Relaxed crystal structures

Ti2GeO6 (I41/amd), relaxed in r2SCAN:
{"group": "I4_1/amd", "origin": 1, "cell": {"a": 3.723, "c": 28.922}, "sites": [["Ge", "4a", 0, 0, 0], ["Ti", "8e", 0, 0, 0.3324], ["O", "8e", 0, 0, 0.0651], ["O", "8e", 0, 0, 0.2633], ["O", "8e", 0, 0, 0.4017]]}

Ti2GeO6 (I41/amd), relaxed in HSEsol:
{"group": "I4_1/amd", "origin": 1, "cell": {"a": 3.688, "c": 28.676}, "sites": [["Ge", "4a", 0, 0, 0], ["Ti", "8e", 0, 0, 0.3324], ["O", "8e", 0, 0, 0.0652], ["O", "8e", 0, 0, 0.2635], ["O", "8e", 0, 0, 0.4015]]}

HfTi2O6 (I41/amd), relaxed in r2SCAN:
{"group": "I4_1/amd", "origin": 1, "cell": {"a": 3.852, "c": 29.763}, "sites": [["Hf", "4a", 0, 0, 0], ["Ti", "8e", 0, 0, 0.3361], ["O", "8e", 0, 0, 0.0727], ["O", "8e", 0, 0, 0.2693], ["O", "8e", 0, 0, 0.4018]]}

Ti2GeO6 (P321), relaxed in r2SCAN:
{"group": "P321", "cell": {"a": 8.33, "c": 4.474}, "sites": [["Ge", "1a", 0, 0, 0], ["Ge", "2d", "1/3", "2/3", 0.5001], ["Ti", "3e", 0.3707, 0, 0], ["Ti", "3f", 0.7063, 0, 0.5], ["O", "6g", 0.101, 0.2176, 0.2264], ["O", "6g", 0.4324, 0.5487, 0.2621], ["O", "6g", 0.7735, 0.5529, 0.2743]]}
